Relaxed structures: Im-3m Li(110) on R-3c Ti2O3(11-20)

10 cells of Li(110) on 2 of Ti2O3(11-20), with [1-15] along [1-100]; the film is strained by −0.9% and −4.3% in the plane and +1.9% along its normal. The learned potential PET-MAD placed the film on the substrate, for up to three pairs of terminations. DFT then relaxed up to 6 Å on each side of the interface, with the rest of the substrate held and the rest of the film rigid, and the same atoms of each slab alone.

The interface (Li50O60Ti40), relaxed in r2SCAN+rVV10:
150
Lattice="-4.7541 7.4246 0 -6.1454 -7.4246 0 0 0 38.4" pbc="T T F"
O -5.623 -1.861 7.612
O -4.927 5.563 7.612
O -3.956 -4.398 7.788
O -7.281 0.684 7.79
O -1.831 0.684 7.79
O -3.261 3.027 7.788
Ti -4.158 -2.623 8.439
Ti -7.084 -1.089 8.438
Ti -1.634 -1.089 8.438
Ti -3.463 4.801 8.439
Ti -7.662 -4.9 8.653
Ti -9.026 1.185 8.652
Ti -3.576 1.185 8.652
Ti -6.967 2.524 8.653
O -7.641 -2.998 9.238
O -9.049 -0.717 9.235
O -3.599 -0.717 9.235
O -6.945 4.427 9.238
O -5.968 -5.571 9.42
O -5.273 1.854 9.42
O -4.868 -3.016 10.215
O -6.378 -0.698 10.214
O -0.928 -0.698 10.214
O -7.996 1.856 10.166
O -2.546 1.856 10.166
O -4.172 4.409 10.215
Ti -6.728 -2.562 11.009
Ti -9.966 -1.154 11.009
Ti -4.516 -1.154 11.009
Ti -6.033 4.862 11.009
Ti -4.93 -4.863 11.079
Ti -6.313 1.148 11.079
Ti -0.864 1.148 11.079
Ti -4.234 2.561 11.079
O -6.755 -4.372 11.847
O -9.936 0.661 11.846
O -4.487 0.661 11.846
O -6.06 3.052 11.847
O -8.347 -1.857 11.973
O -2.897 -1.857 11.973
O -5.622 -1.856 12.617
O -4.926 5.568 12.617
O -3.995 -4.401 12.777
O -7.253 0.688 12.777
O -1.803 0.688 12.777
O -3.299 3.024 12.777
Ti -7.599 -4.866 13.577
Ti -3.996 -2.559 13.577
Ti -7.251 -1.154 13.577
Ti -1.802 -1.154 13.577
Ti -9.098 1.154 13.577
Ti -3.648 1.154 13.577
Ti -6.904 2.559 13.577
Ti -3.3 4.866 13.577
O -7.597 -3.022 14.369
O -9.099 -0.69 14.37
O -3.65 -0.69 14.365
O -6.9 4.402 14.365
O -5.972 -5.569 14.509
O -5.276 1.856 14.521
O -8.003 1.859 15.177
O -2.548 1.853 15.177
O -4.877 -3.007 15.31
O -6.39 -0.697 15.318
O -0.919 -0.706 15.309
O -4.161 4.408 15.319
Ti -4.867 -4.851 16.126
Ti -6.724 -2.571 16.123
Ti -9.972 -1.141 16.122
Ti -4.534 -1.139 16.111
Ti -0.929 1.138 16.127
Ti -6.389 1.151 16.138
Ti -4.164 2.559 16.137
Ti -6.017 4.85 16.111
O -6.723 -4.418 16.901
O -9.974 0.706 16.902
O -4.527 0.698 16.896
O -6.025 3.013 16.897
O -2.897 -1.855 17.031
O -8.349 -1.858 17.092
O -5.634 -1.865 17.691
O -4.916 5.576 17.69
O -3.953 -4.361 17.849
O -1.843 0.648 17.849
O -7.271 0.665 17.861
O -3.285 3.042 17.867
Ti -3.984 -2.507 18.599
Ti -7.252 -1.182 18.621
Ti -1.806 -1.206 18.603
Ti -3.303 4.887 18.621
Ti -7.559 -4.948 18.656
Ti -3.732 1.134 18.704
Ti -9.137 1.236 18.658
Ti -6.82 2.574 18.703
O -5.971 -5.567 19.531
O -3.612 -0.656 19.529
O -5.284 1.84 19.497
O -6.927 4.371 19.524
O -7.801 -3.209 19.682
O -8.883 -0.491 19.69
Li -6.06 -3.888 20.639
Li -10.619 0.188 20.659
Li -4.993 -1.014 20.873
Li -5.548 4.757 20.873
Li -3.137 -3.609 21.126
Li -8.36 -1.843 21.09
Li -2.64 -0.076 21.126
Li -7.878 0.644 21.066
Li -2.631 3.09 21.072
Li -5.242 1.893 21.303
Li -4.495 -5.116 23.395
Li -1.146 1.538 23.399
Li -4.187 -2.119 23.53
Li -1.387 -1.44 23.491
Li -6.635 0.012 23.537
Li -3.751 3.852 23.539
Li -6.987 -2.889 23.561
Li -9.501 -0.659 23.622
Li -3.889 0.878 23.652
Li -6.5 2.989 23.663
Li -6.007 -6.965 26.066
Li -5.728 -3.995 26.066
Li -2.934 -3.252 26.066
Li -8.245 -1.768 26.066
Li -5.45 -1.025 26.066
Li -2.656 -0.283 26.066
Li -7.966 1.202 26.066
Li -5.172 1.945 26.066
Li -2.377 2.687 26.066
Li -4.894 4.915 26.066
Li -4.471 -5.107 28.512
Li -6.987 -2.88 28.512
Li -4.193 -2.137 28.512
Li -1.399 -1.395 28.512
Li -9.504 -0.652 28.512
Li -6.709 0.09 28.512
Li -3.915 0.832 28.512
Li -1.12 1.575 28.512
Li -6.431 3.06 28.512
Li -3.636 3.802 28.512
Li -6.006 -6.954 30.904
Li -5.728 -3.984 30.904
Li -2.933 -3.242 30.904
Li -8.244 -1.757 30.904
Li -5.45 -1.015 30.904
Li -2.655 -0.272 30.904
Li -7.966 1.213 30.904
Li -5.171 1.955 30.904
Li -2.377 2.698 30.904
Li -4.893 4.925 30.904

The strained slab of Im-3m Li(110) alone (Li50), relaxed in r2SCAN+rVV10:
50
Lattice="-4.7541 7.4246 0 -6.1454 -7.4246 0 0 0 23.04" pbc="T T F"
Li -5.99 -6.951 6.613
Li -5.712 -3.981 6.613
Li -2.917 -3.239 6.613
Li -8.228 -1.754 6.613
Li -5.434 -1.011 6.613
Li -2.639 -0.269 6.613
Li -7.95 1.216 6.613
Li -5.155 1.959 6.613
Li -2.361 2.701 6.613
Li -4.877 4.928 6.613
Li -4.455 -5.101 9.024
Li -6.971 -2.874 9.024
Li -4.176 -2.131 9.024
Li -1.382 -1.389 9.024
Li -9.487 -0.646 9.024
Li -6.693 0.096 9.024
Li -3.898 0.839 9.024
Li -1.104 1.581 9.024
Li -6.414 3.066 9.024
Li -3.62 3.809 9.024
Li -5.992 -6.96 11.517
Li -5.713 -3.991 11.517
Li -2.919 -3.248 11.517
Li -8.229 -1.763 11.517
Li -5.435 -1.021 11.517
Li -2.64 -0.278 11.517
Li -7.951 1.207 11.517
Li -5.157 1.949 11.517
Li -2.362 2.692 11.517
Li -4.878 4.919 11.517
Li -4.456 -5.103 13.963
Li -6.972 -2.875 13.963
Li -4.178 -2.133 13.963
Li -1.383 -1.391 13.963
Li -9.489 -0.648 13.963
Li -6.694 0.094 13.963
Li -3.9 0.837 13.963
Li -1.105 1.579 13.963
Li -6.416 3.064 13.963
Li -3.621 3.807 13.963
Li -5.991 -6.95 16.355
Li -5.713 -3.98 16.355
Li -2.918 -3.238 16.355
Li -8.229 -1.753 16.355
Li -5.435 -1.01 16.355
Li -2.64 -0.268 16.355
Li -7.951 1.217 16.355
Li -5.156 1.959 16.355
Li -2.362 2.702 16.355
Li -4.878 4.929 16.355
